Relaxed crystal structures

TiSbO2(CO3) (Cmcm), relaxed in r2SCAN+U+rVV10:
{"group": "Cmcm", "cell": {"a": 6.804, "b": 11.427, "c": 5.864}, "sites": [["Ti", "4a", 0, 0, 0], ["Sb", "4c", 0, 0.485, 0.25], ["C", "4c", 0, 0.7737, 0.25], ["O", "4c", 0, 0.6621, 0.25], ["O", "8f", 0, 0.1729, 0.558], ["O", "8g", 0.1856, 0.0152, 0.25]]}

TiSbO2(CO3) (C2/m), relaxed in r2SCAN+U+rVV10:
{"group": "C2/m", "cell": {"a": 4.917, "b": 8.881, "c": 8.982, "beta": 95.46}, "sites": [["Ti", "4g", 0, 0.3311, 0], ["Sb", "4i", 0.0549, 0, 0.2563], ["C", "4h", 0.5, 0.0873, 0.5], ["O", "4i", 0.3567, 0, 0.1192], ["O", "8j", 0.8514, 0.1771, 0.1178], ["O", "8j", 0.3627, 0.1522, 0.3938]]}

TiSbO2(CO3) (P21/c), relaxed in r2SCAN+U+rVV10:
{"group": "P2_1/n", "cell": {"a": 5.67, "b": 14.752, "c": 4.811, "beta": 88.25}, "sites": [["Ti", "4e", 0.5193, 0.7409, 0.2563], ["Sb", "4e", 0.521, 0.894, 0.699], ["C", "4e", 0.0583, 0.9587, 0.0726], ["O", "4e", 0.534, 0.8498, 0.0828], ["O", "4e", 0.7594, 0.8029, 0.5593], ["O", "4e", 0.3113, 0.7929, 0.565], ["O", "4e", 0.0397, 0.8827, -0.052], ["O", "4e", 0.1629, 0.9726, 0.2885]]}

TiSbO2(CO3) (C2/m), relaxed in r2SCAN+U+rVV10:
{"group": "C2/m", "cell": {"a": 13.935, "b": 3.903, "c": 9.502, "beta": 101.52}, "sites": [["Ti", "4i", 0.8163, 0, 0.0891], ["Sb", "4i", 0.6816, 0, 0.3747], ["C", "4i", 0.0234, 0, 0.08], ["O", "4i", 0.6934, 0, 0.9539], ["O", "4i", 0.7851, 0, 0.2577], ["O", "4i", 0.9651, 0, 0.1661], ["O", "4i", 0.8856, 0, 0.8888], ["O", "4i", 0.7694, 0, 0.5732]]}

TiSbO2(CO3) (C2/m), relaxed in r2SCAN+U+rVV10:
{"group": "C2/m", "cell": {"a": 19.47, "b": 3.84, "c": 6.768, "beta": 121.94}, "sites": [["Ti", "4i", 0.8403, 0, -0.0684], ["Sb", "4i", 0.631, 0, 0.6558], ["C", "4i", 0.978, 0, 0.8671], ["O", "4i", 0.8341, 0, 0.2027], ["O", "4i", 0.7396, 0, 0.6948], ["O", "4i", 0.9008, 0, 0.7581], ["O", "4i", 0.9803, 0, 0.2205], ["O", "4i", 0.643, 0, 0.9855]]}

Sb2O2(C2O4) (C2/m), relaxed in r2SCAN+U+rVV10:
{"group": "C2/m", "cell": {"a": 14.765, "b": 4.062, "c": 7.217, "beta": 137.52}, "sites": [["Sb", "4i", 0.7277, 0, 0.786], ["C", "4i", 0.9726, 0, 0.8594], ["O", "4i", 0.7319, 0, 0.0741], ["O", "4i", 0.9421, 0, 0.1431], ["O", "4i", 0.8496, 0, 0.6532]]}

TiSbO2(CO3) (C2/m), relaxed in r2SCAN+U+rVV10:
{"group": "C2/m", "cell": {"a": 10.717, "b": 8.375, "c": 4.678, "beta": 97.88}, "sites": [["Ti", "4g", 0, 0.1713, 0], ["Sb", "4i", 0.2166, 0, 0.5347], ["C", "4i", 0.4532, 0, 0.1088], ["O", "4i", 0.9227, 0, 0.1959], ["O", "8j", 0.1373, 0.1731, 0.2974], ["O", "8j", 0.9188, 0.3662, 0.1883]]}

Sn2Sb2O6(C2O4) (C2/m), relaxed in r2SCAN+U+rVV10:
{"group": "C2/m", "cell": {"a": 11.032, "b": 8.68, "c": 4.748, "beta": 98.43}, "sites": [["Sn", "4g", 0, 0.1772, 0], ["Sb", "4i", 0.2117, 0, 0.5322], ["C", "4i", 0.4538, 0, 0.1066], ["O", "4i", 0.9177, 0, 0.2003], ["O", "8j", 0.1399, 0.1762, 0.3124], ["O", "8j", 0.9188, 0.3721, 0.187]]}

Sn2Sb2O6(C2O4) (C2/m), relaxed in r2SCAN+U+rVV10:
{"group": "C2/m", "cell": {"a": 19.583, "b": 3.997, "c": 7.13, "beta": 121.05}, "sites": [["Sn", "4i", 0.8483, 0, -0.0262], ["Sb", "4i", 0.6372, 0, 0.6379], ["C", "4i", 0.9773, 0, 0.8745], ["O", "4i", 0.8406, 0, 0.2437], ["O", "4i", 0.7459, 0, 0.7038], ["O", "4i", 0.9019, 0, 0.7766], ["O", "4i", 0.9825, 0, 0.2149], ["O", "4i", 0.6375, 0, 0.9402]]}

TiSbO2(CO3) (Cmce), relaxed in r2SCAN+U+rVV10:
{"group": "Cmce", "cell": {"a": 3.963, "b": 19.826, "c": 11.268}, "sites": [["Ti", "8f", 0, 0.114, 0.1504], ["Sb", "8f", 0, 0.2984, 0.1302], ["C", "8f", 0, 0.0236, 0.9469], ["O", "8f", 0, 0.1093, 0.3207], ["O", "8f", 0, 0.199, 0.1018], ["O", "8f", 0, 0.2896, 0.3097], ["O", "8f", 0, 0.0857, 0.9725], ["O", "8f", 0, 1.0029, 0.1527]]}

TiSbO2(CO3) (C2/m), relaxed in r2SCAN+U+rVV10:
{"group": "C2/m", "cell": {"a": 14.078, "b": 3.844, "c": 9.444, "beta": 116.48}, "sites": [["Ti", "4i", 0.2217, 0, 0.0951], ["Sb", "4i", 0.3529, 0, 0.5168], ["C", "4i", 0.0122, 0, 0.0873], ["O", "4i", 0.2874, 0, 0.9532], ["O", "4i", 0.323, 0, 0.2894], ["O", "4i", 0.1102, 0, 0.1838], ["O", "4i", 0.0639, 0, 0.8808], ["O", "4i", 0.2147, 0, 0.5387]]}

TiSbO2(CO3) (Cm), relaxed in r2SCAN+U+rVV10:
{"group": "Cm", "cell": {"a": 10.807, "b": 3.933, "c": 24.207, "beta": 88.28}, "sites": [["Ti", "2a", 0.2205, 0, 0.0908], ["Ti", "2a", 0.9275, 0, 0.0595], ["Ti", "2a", 0.8003, 0, 0.9207], ["Ti", "2a", 0.0939, 0, 0.9517], ["Sb", "2a", 0.0388, 0, 0.2049], ["Sb", "2a", 0.3088, 0, 0.2415], ["Sb", "2a", 0.6771, 0, 0.7787], ["Sb", "2a", 0.9954, 0, 0.8042], ["C", "2a", 0.6685, 0, 0.3553], ["C", "2a", 0.3389, 0, 0.4598], ["C", "2a", 0.7001, 0, 0.5597], ["C", "2a", 0.346, 0, 0.662], ["O", "2a", 0.0324, 0, 0.1238], ["O", "2a", 0.3918, 0, 0.0646], ["O", "2a", 0.1093, 0, 0.0294], ["O", "2a", 0.7544, 0, 0.0833], ["O", "2a", 0.9884, 0, 0.8868], ["O", "2a", 0.6285, 0, 0.9461], ["O", "2a", 0.9132, 0, 0.9817], ["O", "2a", 0.2668, 0, 0.9282], ["O", "2a", 0.2437, 0, 0.1662], ["O", "2a", 0.4799, 0, 0.2058], ["O", "2a", 0.8524, 0, 0.2256], ["O", "2a", 0.7753, 0, 0.8457], ["O", "2a", 0.5734, 0, 0.3343], ["O", "2a", 0.7645, 0, 0.3757], ["O", "2a", 0.2327, 0, 0.4693], ["O", "2a", 0.4445, 0, 0.45], ["O", "2a", 0.5931, 0, 0.5637], ["O", "2a", 0.8079, 0, 0.5557], ["O", "2a", 0.2451, 0, 0.6464], ["O", "2a", 0.4466, 0, 0.6775]]}

TiSbO2(CO3) (P21/m), relaxed in r2SCAN+U+rVV10:
{"group": "P2_1/m", "cell": {"a": 5.55, "b": 5.871, "c": 6.784, "beta": 110.36}, "sites": [["Ti", "2a", 0, 0, 0], ["Sb", "2e", 0.0367, 0.25, 0.5114], ["C", "2e", 0.4617, 0.25, 0.2567], ["O", "2e", 0.0198, 0.25, 0.8165], ["O", "2e", 0.6472, 0.25, 0.4373], ["O", "2e", 0.9163, 0.25, 0.1517], ["O", "4f", 0.3689, 0.0588, 0.1763]]}

TiSbO2(CO3) (C2/m), relaxed in r2SCAN+U+rVV10:
{"group": "C2/m", "cell": {"a": 14.158, "b": 3.925, "c": 9.118, "beta": 103.9}, "sites": [["Ti", "4i", 0.8209, 0, 0.0856], ["Sb", "4i", 0.8445, 0, 0.4922], ["C", "4i", 0.0259, 0, 0.0839], ["O", "4i", 0.6923, 0, 0.9547], ["O", "4i", 0.8043, 0, 0.2695], ["O", "4i", 0.9708, 0, 0.1742], ["O", "4i", 0.8838, 0, 0.8842], ["O", "4i", 0.7083, 0, 0.5263]]}

TiSbO2(CO3) (C2/m), relaxed in r2SCAN+U+rVV10:
{"group": "C2/m", "cell": {"a": 9.64, "b": 3.863, "c": 12.207, "beta": 99.87}, "sites": [["Ti", "4i", 0.109, 0, 0.2259], ["Sb", "4i", 0.8186, 0, 0.3756], ["C", "4i", 0.9257, 0, 0.0138], ["O", "4i", 1.0076, 0, 0.3369], ["O", "4i", 0.6531, 0, 0.2394], ["O", "4i", 0.2981, 0, 0.3111], ["O", "4i", 0.9193, 0, 0.1159], ["O", "4i", 0.1723, 0, 0.0672]]}

TiSbO2(CO3) (P21/c), relaxed in r2SCAN+U+rVV10:
{"group": "P2_1/c", "cell": {"a": 13.869, "b": 5.034, "c": 5.596, "beta": 94.92}, "sites": [["Ti", "4e", 0.1848, 0.0333, 0.3115], ["Sb", "4e", 0.3885, 0.5512, 0.3042], ["C", "4e", 0.0191, 0.5968, 0.0971], ["O", "4e", 0.0398, 0.1585, 0.2559], ["O", "4e", 0.1055, 0.6765, 0.0933], ["O", "4e", 0.2077, 0.2001, 0.0316], ["O", "4e", 0.2882, 0.6694, 0.8832], ["O", "4e", 0.455, 0.6751, 0.6192]]}
